Relaxed surfaces of C3Mn6In2 (P42/m)

Miller indices refer to the conventional cell with roughly a = 9.8 Å, c = 2.9 Å. A slab's termination, or an adsorbate's site, needn't be the most stable one. Unless it was free, the lattice is the bulk crystal's, which may come from another functional.

A (221) slab (30 C, 20 In and 60 Mn atoms, net moment 170.3 μB), relaxed in r2SCAN with the first 40 atoms held:
110
Lattice="11.4171 0 0 3.0463 11.0032 0 0 0 24.8216" pbc="T T F"
Mn 3.357 5.142 10.42
Mn 11.905 5.372 10.529
C 9.136 9.031 10.538
In 5.362 10.103 10.468
C 6.848 0.867 10.582
C 7.606 3.706 10.625
Mn 6.374 5.288 10.606
Mn 4.837 7.365 10.635
Mn 10.368 7.448 10.558
In 11.38 2.634 10.696
Mn 13.385 7.594 10.744
In 3.29 2.282 10.835
Mn 7.558 7.875 10.809
Mn 8.136 10.846 10.797
Mn 6.069 2.548 10.922
C 1.901 5.789 11.703
C 10.379 5.809 11.657
C 4.839 5.769 11.75
Mn 9.15 9.029 12.485
Mn 7.082 0.732 12.61
Mn 7.66 3.702 12.598
In 11.929 9.295 12.572
Mn 1.834 3.983 12.663
In 3.839 8.944 12.711
Mn 4.85 4.129 12.849
Mn 10.382 4.213 12.772
Mn 8.845 6.29 12.801
C 7.612 7.872 12.782
C 8.371 10.711 12.825
In 9.856 1.475 12.939
C 6.083 2.547 12.869
Mn 3.314 6.206 12.878
Mn 11.862 6.435 12.987
Mn 6.613 9.687 13.041
In 1.767 1.123 13.079
Mn 6.035 6.716 13.052
Mn 4.546 1.389 13.165
C 11.795 4.63 13.947
C 8.856 4.65 13.9
C 3.316 4.61 13.994
C 4.816 8.09 7.362
C 8.002 8.035 7.535
C 13.235 8.992 7.868
Mn 9.305 0.036 7.996
In 0.827 0.905 7.965
In 3.917 0.433 8.095
Mn 10.142 3.035 8.156
In 1.621 3.972 8.215
C 9.063 4.765 8.236
Mn 10.658 5.882 8.165
Mn 4.843 6.375 8.217
Mn 1.989 6.882 8.156
C 10.541 10.216 8.215
C 8.506 1.908 8.298
Mn 6.349 8.503 8.296
In 4.889 3.471 8.385
Mn 7.952 6.405 8.447
Mn 11.559 8.594 8.38
Mn 6.777 0.997 8.548
Mn 3.6 8.884 8.525
Mn 8.936 9.179 8.605
Mn 7.629 3.597 8.675
C 11.857 6.969 9.378
C 6.357 6.924 9.495
C 3.404 7.036 9.455
Mn 9.183 4.841 10.347
Mn 10.706 10.173 10.261
Mn 8.629 1.866 10.396
In 13.599 10.603 10.467
Mn 7.648 7.87 14.738
Mn 6.16 2.499 14.829
In 10.393 8.119 14.879
Mn 8.579 10.57 14.857
Mn 11.73 2.87 14.958
Mn 8.847 3.036 15.015
Mn 7.312 5.116 15.039
C 6.11 6.711 15.019
In 2.251 7.805 14.975
C 4.565 1.379 15.099
Mn 1.799 5.084 15.123
C 6.822 9.542 15.056
In 8.313 0.212 15.181
Mn 3.38 3.002 15.161
Mn 10.32 5.271 15.23
Mn 4.515 5.586 15.283
Mn 5.083 8.502 15.258
In 3.218 10.903 15.294
Mn 3 0.234 15.387
C 7.318 3.415 16.15
C 10.246 3.443 16.226
C 1.787 3.505 16.282
Mn 6.123 6.72 16.969
Mn 4.663 1.304 17.083
Mn 10.213 1.607 17.114
Mn 5.723 3.932 17.126
Mn 6.988 9.409 17.089
Mn 1.821 1.783 17.191
Mn 7.407 1.729 17.303
In 8.837 6.956 17.296
C 3.026 0.192 17.424
Mn 11.657 4.019 17.406
Mn 8.745 4.118 17.417
C 4.656 5.588 17.392
In 12.116 6.704 17.408
C 5.314 8.373 17.386
Mn 3.058 4.496 17.478
Mn 3.61 7.319 17.462
In 9.836 9.916 17.648
Mn 4.479 10.075 17.585
In 13.019 9.623 17.82

A (410) slab (30 C, 20 In and 60 Mn atoms, net moment 171.1 μB), relaxed in r2SCAN with the first 43 atoms held:
110
Lattice="2.9488 0 0 0 40.3076 0 0 0 27.336" pbc="T T F"
Mn 1.474 32.624 11.742
Mn 0 30.274 11.779
In 1.474 40.062 11.761
Mn 1.474 12.558 11.933
Mn 0 22.08 11.912
C 1.474 25.985 11.91
Mn 0 2.231 11.978
In 0 10.206 12.237
Mn 1.474 19.473 12.343
C 0 33.767 12.386
C 1.474 3.557 12.483
C 0 13.654 12.579
Mn 1.474 27.948 12.622
In 0 37.215 12.728
Mn 0 4.882 12.987
Mn 1.474 34.862 13.032
C 1.474 21.436 13.055
Mn 0 25.34 13.053
In 1.474 7.359 13.204
Mn 1.474 14.797 13.223
Mn 0 17.147 13.186
C 0 18.968 13.668
Mn 1.474 23.14 14.113
In 1.474 30.577 14.132
Mn 0 20.79 14.15
Mn 1.474 3.074 14.304
Mn 0 12.596 14.283
C 1.474 16.501 14.281
Mn 0 33.055 14.349
In 0 0.722 14.608
Mn 1.474 9.989 14.714
C 0 24.283 14.757
C 1.474 34.38 14.854
C 0 4.17 14.95
Mn 1.474 18.464 14.993
In 0 27.731 15.099
C 1.474 11.952 15.426
Mn 0 15.856 15.424
Mn 1.474 25.378 15.403
Mn 0 35.705 15.358
Mn 1.474 5.313 15.594
Mn 0 7.663 15.557
In 1.474 38.183 15.575
Mn 0 0.42 6.972
Mn 1.474 31.571 7.092
Mn 0 21.604 7.21
In 0 29.215 7.53
Mn 1.474 38.459 7.635
C 1.474 22.84 7.653
C 0 32.7 7.778
C 1.474 0.136 8.294
In 1.474 26.429 8.343
Mn 0 23.998 8.366
Mn 0 36.088 8.386
Mn 1.474 33.646 8.609
C 0 37.92 8.93
Mn 0 39.772 9.422
Mn 1.474 1.748 9.507
In 1.474 9.288 9.505
Mn 1.474 22.042 9.537
Mn 0 31.545 9.521
C 1.474 35.419 9.471
Mn 0 11.832 9.687
In 0 19.66 9.808
C 0 2.964 9.948
C 1.474 13.117 9.996
Mn 1.474 28.964 10.01
C 0 23.142 10.246
Mn 1.474 37.378 10.25
In 0 6.515 10.369
Mn 1.474 4.065 10.607
Mn 0 14.346 10.601
In 1.474 16.811 10.743
C 1.474 30.911 10.679
Mn 0 34.806 10.671
Mn 0 26.624 10.792
Mn 1.474 24.264 10.912
C 0 28.447 11.296
C 0 9.494 16.039
Mn 1.474 13.701 16.441
Mn 0 11.321 16.555
In 1.474 21.105 16.591
Mn 0 3.116 16.656
C 1.474 7.014 16.658
Mn 0 23.573 16.735
Mn 1.474 33.866 16.727
In 0 31.415 16.966
Mn 1.474 0.542 17.084
C 0 14.774 17.175
Mn 1.474 8.952 17.317
C 1.474 24.803 17.337
C 0 34.966 17.388
In 0 18.25 17.458
Mn 0 26.089 17.647
Mn 0 6.36 17.805
Mn 1.474 15.889 17.835
In 1.474 28.633 17.835
Mn 1.474 36.182 17.831
C 1.474 2.499 17.854
Mn 0 38.46 17.918
C 0 0.005 18.405
Mn 1.474 4.27 18.705
Mn 0 1.836 18.946
In 1.474 11.486 19.023
C 1.474 37.791 19.048
C 0 5.199 19.545
Mn 1.474 39.776 19.703
In 0 8.671 19.793
Mn 1.474 6.322 20.253
Mn 0 37.512 20.372
